Relaxed structures: Ba2AgO3

In Ba2AgO3, one Ag atom in 5 was replaced by Na or Sb. All runs used one cell of 30 atoms, in which the atoms and the lattice relaxed.

Ba2AgO3 (Immm), relaxed in PBEsol:
{"group": "Immm", "cell": {"a": 3.711, "b": 4.279, "c": 13.336}, "sites": [["Ag", "2a", 0, 0, 0], ["Ba", "4i", 0, 0, 0.3527], ["O", "2d", 0, 0.5, 0], ["O", "4i", 0, 0, 0.1581]]}

Ba2AgO3 (Immm), relaxed in HSE06:
{"group": "Immm", "cell": {"a": 3.749, "b": 4.305, "c": 13.473}, "sites": [["Ag", "2a", 0, 0, 0], ["Ba", "4i", 0, 0, 0.3526], ["O", "2d", 0, 0.5, 0], ["O", "4i", 0, 0, 0.1575]]}

Na substituting for Ag in Ba2AgO3 (Immm), 1 in 5, relaxed in r2SCAN:
{"group": "C2/m", "cell": {"a": 12.017, "b": 13.624, "c": 8.626, "beta": 129.45}, "sites": [["Ag", "4i", 0.0985, 0.5, 0.4016], ["Ag", "4i", 0.2007, 0, 0.8017], ["Ba", "4g", 0, 0.3554, 0], ["Ba", "8j", 0.0973, 0.1485, 0.394], ["Ba", "8j", 0.2062, 0.3509, 0.8031], ["Na", "2a", 0, 0, 0], ["O", "2c", 0, 0, 0.5], ["O", "4g", 0, 0.1701, 0], ["O", "4i", 0.0985, 0.5, 0.8844], ["O", "4i", 0.2055, 0, 0.3138], ["O", "8j", 0.0989, 0.3456, 0.4004], ["O", "8j", 0.199, 0.1557, 0.8003]]}

Na substituting for Ag in Ba2AgO3 (Immm), 1 in 5, relaxed in PBEsol:
{"group": "C2/m", "cell": {"a": 11.904, "b": 13.455, "c": 8.547, "beta": 129.31}, "sites": [["Ag", "4i", 0.098, 0.5, 0.4015], ["Ag", "4i", 0.2006, 0, 0.8016], ["Ba", "4g", 0, 0.3561, 0], ["Ba", "8j", 0.0974, 0.1487, 0.394], ["Ba", "8j", 0.2062, 0.3505, 0.8027], ["Na", "2a", 0, 0, 0], ["O", "2c", 0, 0, 0.5], ["O", "4g", 0, 0.1712, 0], ["O", "4i", 0.0998, 0.5, 0.8846], ["O", "4i", 0.2055, 0, 0.3141], ["O", "8j", 0.0985, 0.3447, 0.4001], ["O", "8j", 0.199, 0.1559, 0.8004]]}

Na substituting for Ag in Ba2AgO3 (Immm), 1 in 5, relaxed in HSE06:
{"group": "C2/m", "cell": {"a": 12.007, "b": 13.569, "c": 8.626, "beta": 129.28}, "sites": [["Ag", "4i", 0.1017, 0.5, 0.4049], ["Ag", "4i", 0.2021, 0, 0.8036], ["Ba", "4g", 0, 0.355, 0], ["Ba", "8j", 0.0958, 0.1485, 0.3941], ["Ba", "8j", 0.2077, 0.3511, 0.8055], ["Na", "2a", 0, 0, 0], ["O", "2c", 0, 0, 0.5], ["O", "4g", 0, 0.1701, 0], ["O", "4i", 0.0902, 0.5, 0.8729], ["O", "4i", 0.2054, 0, 0.3169], ["O", "8j", 0.1016, 0.3482, 0.4035], ["O", "8j", 0.1999, 0.1574, 0.8025]]}

Sb substituting for Ag in Ba2AgO3 (Immm), 1 in 5, relaxed in r2SCAN:
30
Lattice="-7.5712 4.3464 0 -5.674 -2.1656 -6.7591 -5.674 -2.1656 6.7591" pbc="T T T"
Ba -7.604 0.046 -4.764
O -5.743 -2.16 -4.695
Ba -11.354 -0.08 -4.72
O -15.114 0.014 -2.14
O -11.306 -0.033 -2.147
O -7.551 0.027 -2.135
O -3.815 0.039 -2.141
Ba -9.407 -2.064 -1.993
Ba -13.269 2.161 -1.975
Ba -9.54 2.186 -1.984
O -11.561 -2.442 0.011
O -7.539 -2.251 0.011
Sb -18.484 0.012 0.011
Ag -15.187 -0.01 0.011
Ag -11.333 0.005 0.011
Ag -7.559 0.031 0.011
Ag -3.833 0.038 0.011
O -3.833 2.168 0.011
O -11.437 2.292 0.011
O -7.854 2.476 0.011
Ba -9.407 -2.064 2.016
Ba -13.269 2.161 1.997
Ba -9.54 2.186 2.006
O -15.114 0.014 2.162
O -11.306 -0.033 2.169
O -7.551 0.027 2.157
O -3.815 0.039 2.163
O -5.743 -2.16 4.717
Ba -11.354 -0.08 4.742
Ba -7.604 0.046 4.787

Sb substituting for Ag in Ba2AgO3 (Immm), 1 in 5, relaxed in PBEsol:
30
Lattice="-7.4823 4.3208 0 -5.6078 -2.1537 -6.6722 -5.6078 -2.1537 6.6722" pbc="T T T"
Ba -11.218 -0.083 -4.662
Ba -7.514 0.051 -4.707
O -5.696 -2.149 -4.618
O -14.948 0.012 -2.124
O -11.174 -0.031 -2.117
O -7.463 0.024 -2.111
O -3.775 0.038 -2.113
Ba -9.296 -2.05 -1.97
Ba -9.425 2.173 -1.957
Ba -13.117 2.143 -1.947
O -11.393 -2.389 0.011
O -7.458 -2.221 0.011
Sb -18.256 0.011 0.011
Ag -15.039 -0.007 0.011
Ag -11.193 0.007 0.011
Ag -7.472 0.03 0.011
Ag -3.795 0.033 0.011
O -3.786 2.149 0.011
O -11.297 2.271 0.011
O -7.719 2.413 0.011
Ba -9.296 -2.05 1.992
Ba -13.117 2.143 1.969
Ba -9.425 2.173 1.979
O -14.948 0.012 2.146
O -11.174 -0.031 2.139
O -7.463 0.024 2.133
O -3.775 0.038 2.135
O -5.696 -2.149 4.64
Ba -11.218 -0.083 4.684
Ba -7.514 0.051 4.729

Sb substituting for Ag in Ba2AgO3 (Immm), 1 in 5, relaxed in HSE06:
30
Lattice="-7.622 4.3535 0 -5.7074 -2.161 -6.7399 -5.7074 -2.161 6.7399" pbc="T T T"
Ba -11.434 -0.066 -4.689
Ba -7.656 0.034 -4.728
O -13.298 2.193 -4.622
O -3.804 0.072 -2.162
O -15.189 0.004 -2.073
O -11.324 -0.048 -2.143
O -7.559 0.035 -2.113
Ba -5.739 -2.154 -1.958
Ba -9.48 -2.063 -1.979
Ba -9.645 2.208 -1.997
O -11.758 -2.534 0.011
O -7.599 -2.361 0.011
O -15.278 -2.09 0.011
Sb -18.623 0.014 0.011
Ag -15.261 -0.021 0.011
Ag -11.366 0.008 0.011
Ag -7.582 0.051 0.011
Ag -3.848 0.072 0.011
O -11.544 2.334 0.011
O -8.122 2.616 0.011
Ba -5.739 -2.154 1.98
Ba -9.48 -2.063 2.002
Ba -9.645 2.208 2.019
O -15.189 0.004 2.095
O -7.559 0.035 2.135
O -11.324 -0.048 2.165
O -3.804 0.072 2.184
O -13.298 2.193 4.644
Ba -11.434 -0.066 4.712
Ba -7.656 0.034 4.751
